Relaxed structures from a DFT study of N on C's site in C (Fd-3m)

They can include metastable forms, forms that only their symmetry keeps from distorting, and reference structures, such as a clean host or a free molecule. Many lattices were held, and may come from another functional. Learned potentials proposed many of the starting structures, and made any amorphous part.

A supercell with the defect (215 C and 1 N atoms, net moment 1 μB), relaxed in HSE06:
216
Lattice="0 0 10.6793 0 -10.6793 0 10.6793 0 0" pbc="T T T"
C 0.441 -10.242 0.442
C 4.003 -10.237 0.443
C 7.561 -10.233 0.444
C 2.214 -8.471 0.434
C 9.337 -8.459 0.442
C 5.773 -8.447 0.443
C 0.429 -6.685 0.434
C 3.955 -6.696 0.423
C 7.559 -6.674 0.446
C 2.203 -4.944 0.423
C 9.342 -4.897 0.443
C 0.452 -3.127 0.443
C 7.565 -3.113 0.448
C 2.226 -1.341 0.446
C 5.786 -1.334 0.448
C 9.346 -1.339 0.444
C 5.777 -4.893 0.458
C 4.007 -3.123 0.458
N 2.979 -5.921 1.199
C 10.227 -9.352 1.331
C 3.111 -9.35 1.33
C 6.668 -9.34 1.334
C 1.309 -7.591 1.323
C 4.874 -7.552 1.338
C 8.45 -7.565 1.333
C 6.671 -5.782 1.337
C 10.229 -5.789 1.33
C 1.347 -4.026 1.338
C 8.455 -4.005 1.335
C 3.118 -2.229 1.337
C 6.689 -2.211 1.338
C 10.239 -2.232 1.334
C 1.334 -0.45 1.333
C 4.895 -0.445 1.335
C 8.456 -0.444 1.335
C 4.918 -3.982 1.361
C 2.223 -10.237 2.223
C 5.783 -10.231 2.225
C 9.343 -10.236 2.223
C 0.432 -8.467 2.219
C 4.001 -8.454 2.221
C 7.56 -8.451 2.224
C 2.203 -6.697 2.176
C 5.777 -6.661 2.226
C 9.342 -6.676 2.222
C 0.446 -4.899 2.221
C 7.567 -4.892 2.227
C 2.238 -3.123 2.226
C 5.811 -3.089 2.23
C 9.347 -3.116 2.225
C 0.448 -1.34 2.224
C 4.007 -1.333 2.227
C 7.572 -1.327 2.226
C 4.155 -4.745 2.375
C 1.332 -9.347 3.109
C 4.893 -9.342 3.113
C 8.453 -9.343 3.113
C 3.118 -7.552 3.093
C 6.67 -7.56 3.113
C 10.233 -7.568 3.109
C 1.347 -5.782 3.093
C 4.918 -5.759 3.137
C 8.455 -5.785 3.114
C 3.142 -3.983 3.137
C 6.688 -3.997 3.122
C 10.238 -4.007 3.113
C 1.34 -2.23 3.113
C 4.903 -2.212 3.122
C 8.46 -2.222 3.115
C 3.115 -0.445 3.114
C 6.678 -0.44 3.116
C 10.236 -0.447 3.113
C 0.445 -10.235 4.003
C 4.005 -10.231 4.003
C 7.565 -10.231 4.005
C 5.783 -8.45 4.003
C 9.344 -8.454 4.003
C 2.223 -8.447 3.993
C 0.452 -6.676 3.993
C 4.007 -6.661 3.997
C 7.565 -6.672 4.006
C 2.238 -4.893 3.996
C 5.811 -4.889 4.031
C 9.347 -4.895 4.003
C 0.449 -3.116 4.003
C 4.01 -3.089 4.03
C 7.573 -3.111 4.009
C 2.228 -1.334 4.006
C 5.789 -1.327 4.009
C 9.348 -1.334 4.005
C 3.115 -9.34 4.887
C 6.674 -9.341 4.893
C 10.234 -9.345 4.891
C 1.336 -7.564 4.887
C 4.894 -7.559 4.889
C 8.455 -7.565 4.892
C 3.118 -5.782 4.89
C 6.689 -5.781 4.908
C 10.239 -5.785 4.887
C 1.34 -4.006 4.889
C 4.903 -3.997 4.907
C 8.46 -4.004 4.897
C 3.119 -2.211 4.908
C 6.678 -2.222 4.898
C 10.238 -2.226 4.894
C 1.335 -0.445 4.892
C 4.896 -0.44 4.897
C 8.456 -0.444 4.894
C 2.224 -10.233 5.781
C 5.785 -10.231 5.785
C 9.344 -10.234 5.783
C 0.444 -8.455 5.779
C 4.004 -8.451 5.78
C 7.564 -8.453 5.784
C 2.226 -6.674 5.779
C 5.786 -6.672 5.785
C 9.346 -6.675 5.781
C 0.448 -4.895 5.78
C 4.007 -4.892 5.787
C 7.572 -4.894 5.792
C 2.228 -3.113 5.785
C 5.789 -3.111 5.793
C 9.348 -3.114 5.785
C 0.446 -1.336 5.784
C 4.006 -1.327 5.792
C 7.566 -1.333 5.786
C 1.333 -9.347 6.668
C 4.893 -9.343 6.673
C 8.453 -9.345 6.672
C 3.113 -7.565 6.669
C 6.673 -7.565 6.674
C 10.233 -7.567 6.668
C 1.334 -5.787 6.669
C 4.895 -5.785 6.675
C 8.456 -5.785 6.676
C 3.115 -4.005 6.675
C 6.678 -4.004 6.68
C 10.236 -4.007 6.672
C 1.335 -2.227 6.674
C 4.896 -2.222 6.68
C 8.456 -2.225 6.675
C 3.115 -0.444 6.676
C 6.675 -0.444 6.675
C 10.234 -0.447 6.672
C 0.444 -10.237 7.561
C 4.003 -10.236 7.563
C 7.563 -10.234 7.564
C 2.222 -8.459 7.557
C 5.783 -8.454 7.564
C 9.341 -8.456 7.561
C 0.441 -6.678 7.557
C 4.003 -6.676 7.562
C 7.561 -6.675 7.566
C 2.223 -4.897 7.562
C 5.783 -4.895 7.567
C 9.343 -4.897 7.563
C 0.445 -3.117 7.564
C 4.005 -3.116 7.567
C 7.565 -3.115 7.568
C 2.224 -1.339 7.566
C 5.785 -1.334 7.568
C 9.344 -1.336 7.564
C 3.112 -9.352 8.446
C 1.328 -7.572 8.443
C 3.111 -5.789 8.449
C 10.227 -5.788 8.446
C 6.671 -9.345 8.453
C 10.231 -9.349 8.45
C 4.89 -7.567 8.452
C 8.449 -7.567 8.452
C 6.668 -5.785 8.459
C 1.332 -4.01 8.452
C 4.893 -4.007 8.457
C 8.453 -4.007 8.455
C 3.115 -2.232 8.459
C 6.674 -2.226 8.457
C 10.234 -2.228 8.453
C 1.333 -0.451 8.452
C 4.893 -0.447 8.455
C 8.453 -0.447 8.454
C 2.222 -10.242 9.34
C 5.783 -10.235 9.345
C 9.341 -10.237 9.343
C 0.439 -8.46 9.338
C 3.999 -8.467 9.331
C 7.559 -8.455 9.344
C 2.214 -6.685 9.328
C 9.337 -6.678 9.34
C 0.432 -4.9 9.331
C 4.001 -4.899 9.345
C 7.56 -4.895 9.347
C 5.783 -3.116 9.348
C 9.344 -3.117 9.345
C 0.444 -1.341 9.344
C 4.004 -1.339 9.347
C 7.564 -1.336 9.346
C 5.773 -6.676 9.352
C 2.223 -3.127 9.352
C 1.328 -9.355 10.227
C 4.89 -9.346 10.231
C 8.449 -9.347 10.232
C 3.104 -7.591 10.208
C 6.667 -7.563 10.235
C 10.224 -7.572 10.227
C 1.309 -5.796 10.208
C 4.874 -5.781 10.246
C 8.45 -5.787 10.233
C 3.118 -4.026 10.246
C 6.67 -4.006 10.239
C 10.233 -4.01 10.231
C 1.336 -2.233 10.235
C 4.894 -2.23 10.239
C 8.455 -2.227 10.234
C 3.113 -0.45 10.233
C 10.233 -0.451 10.232
C 6.673 -0.445 10.234
